Relaxed structures from a DFT study of the aqueous equilibrium [HfCl3(OH)3]²⁻ + Cl⁻ + H⁺ ⇌ [HfCl4(OH)2]²⁻ + H2O

They can include metastable forms and fragments. Learned potentials proposed many of the starting structures.

A dissolved species (4 Cl, 2 H, 1 Hf and 2 O atoms, charge -2, singlet), relaxed in B3LYP-D4 in a continuum of water:
9
pbc="F F F"
Hf 0.094 0.121 0.048
Cl 0.087 2.669 -0.365
Cl 2.116 0.403 1.624
Cl -1.432 0.522 2.052
Cl 1.738 -0.117 -1.886
O 0.102 -1.861 0.391
O -1.477 -0.066 -1.198
H -1.881 0.655 -1.7
H 0.653 -2.327 1.034

A dissolved species (4 Cl, 2 H, 1 Hf and 2 O atoms, charge -2, singlet), relaxed in B3LYP-D4 in a continuum of water:
9
pbc="F F F"
Hf 0.07 0.13 -0.188
Cl -1.913 1.316 -1.348
Cl -0.329 1.534 1.897
Cl 1.594 2.017 -1.064
Cl 0.621 -1.174 -2.286
O -1.284 -1.259 0.397
O 1.569 -0.791 0.79
H 1.883 -0.57 1.677
H -2.21 -1.203 0.124

A dissolved species (4 Cl, 2 H, 1 Hf and 2 O atoms, charge -2, singlet), relaxed in B3LYP-D4 in a continuum of water:
9
pbc="F F F"
Hf -0.032 0.23 -0.216
Cl 2.272 1.399 -0.385
Cl -1.043 1.865 -1.917
Cl -0.64 1.893 1.617
Cl 0.652 -1.241 -2.18
O -1.799 -0.715 -0.023
O 0.812 -1.039 1.112
H -1.962 -1.419 0.619
H 1.74 -0.972 1.372

A dissolved species (4 Cl, 2 H, 1 Hf and 2 O atoms, charge -2, singlet), relaxed in B3LYP-D4 in a continuum of water:
9
pbc="F F F"
Hf -0.025 -0.108 -0.338
Cl 1.154 -1.501 -2.149
Cl 0.029 1.977 -1.773
Cl -2.283 -0.719 -1.455
Cl -0.252 -2.195 1.103
O -0.97 0.915 1.121
O 1.823 0.285 0.398
H -1.379 0.515 1.9
H 1.904 0.832 1.192

A dissolved species (4 Cl, 2 H, 1 Hf and 2 O atoms, charge -2, singlet), relaxed in B3LYP-D4 in a continuum of water:
9
pbc="F F F"
Hf 0.03 0.102 0.175
Cl -1.242 1.838 1.497
Cl -1.743 0.183 -1.665
Cl 1.261 -1.763 -1.067
Cl 1.842 0.154 1.93
O -1.018 -1.386 1.098
O 1.052 1.481 -0.929
H -1.119 -2.306 0.824
H 0.937 1.697 -1.863

A dissolved species (4 Cl, 2 H, 1 Hf and 2 O atoms, charge -2, singlet), relaxed in B3LYP-D4 in a continuum of water:
9
pbc="F F F"
Hf 0.188 -0.032 -0.083
Cl -2.086 -1.114 -0.522
Cl -0.848 1.506 1.682
Cl 2.482 0.892 0.431
Cl 1.208 -1.411 -1.934
O -0.27 1.442 -1.419
O 0.442 -1.466 1.348
H -0.88 2.18 -1.291
H -0.235 -1.997 1.787

A dissolved species with 12 outer waters (4 Cl, 26 H, 1 Hf and 14 O atoms, charge -2, singlet), relaxed in B3LYP-D4 in a continuum of water:
45
pbc="F F F"
Hf 0.543 1.609 -1.128
Cl 0.611 4.025 -2.153
Cl 3.023 2.021 -0.419
Cl -0.152 2.699 1.067
Cl 1.435 0.768 -3.35
O 0.568 -0.175 -0.32
O -1.38 1.461 -1.74
H -1.814 2.122 -2.324
H 1.12 -0.867 0.109
O -1.417 -3.19 4.941
H -1.005 -2.742 4.161
H -0.979 -4.053 4.986
O -2.295 -1.104 -2.279
H -1.992 -0.169 -2.18
H -2.317 -1.413 -1.351
O 0.076 -2.208 -3.138
H 0.612 -1.396 -3.226
H -0.807 -1.865 -2.847
O -0.292 -1.931 2.778
H -0.952 -1.73 2.072
H 0.105 -1.051 2.999
O -1.808 -1.279 0.559
H -0.973 -0.888 0.205
H -2.393 -0.494 0.654
O -3.182 1.153 0.341
H -2.848 1.753 1.027
H -2.57 1.305 -0.421
O -2.37 3.557 -3.304
H -1.5 3.975 -3.149
H -2.381 3.359 -4.253
O 1.803 -2.296 0.939
H 1.578 -2.914 0.199
H 1.069 -2.353 1.592
O 3.319 -0.192 1.929
H 3.299 0.48 1.219
H 2.923 -0.99 1.514
O 1.183 -3.831 -1.233
H 0.76 -3.24 -1.91
H 0.524 -4.519 -1.055
O 2.648 5.224 0.129
H 1.938 5.164 -0.535
H 2.937 4.295 0.197
O 0.956 0.492 3.239
H 0.564 1.142 2.624
H 1.833 0.285 2.834

A dissolved species with 12 outer waters (4 Cl, 26 H, 1 Hf and 14 O atoms, charge -2, singlet), relaxed in B3LYP-D4 in a continuum of water:
45
pbc="F F F"
Hf 0.093 1.025 0.363
Cl -0.12 3.445 -0.517
Cl 2.216 1.833 1.633
Cl -1.329 1.715 2.337
Cl 1.692 0.473 -1.593
O 0.348 -0.824 1.094
O -1.465 0.494 -0.745
H -1.821 0.848 -1.598
H 0.94 -1.221 1.78
O -0.498 -0.091 4.941
H 0.471 0.053 4.862
H -0.861 0.406 4.183
O -0.679 -2.766 4.179
H -1.224 -2.726 3.365
H -0.689 -1.837 4.512
O 0.43 -2.873 -0.755
H 0.981 -2.563 -1.49
H 0.447 -2.129 -0.103
O -2.413 1.228 -3.206
H -1.544 1.373 -3.651
H -2.679 0.315 -3.464
O 0.132 1.553 -4.263
H 0.594 1.076 -3.547
H 0.395 2.492 -4.104
O 1.798 -2.135 3.015
H 0.984 -2.481 3.45
H 2.074 -1.385 3.584
O -2.002 -2.097 1.788
H -1.192 -1.588 1.545
H -2.343 -2.386 0.923
O 0.984 4.084 -3.489
H 0.535 4.012 -2.623
H 1.907 3.816 -3.273
O -3.109 -1.444 -3.684
H -2.772 -1.781 -2.814
H -2.528 -1.841 -4.349
O -2.231 -2.096 -1.174
H -1.35 -2.532 -1.156
H -2.001 -1.156 -0.957
O 2.219 0.261 4.394
H 2.919 0.571 4.989
H 2.264 0.841 3.602
O 3.41 3.058 -2.561
H 4.027 2.722 -3.229
H 2.986 2.257 -2.193
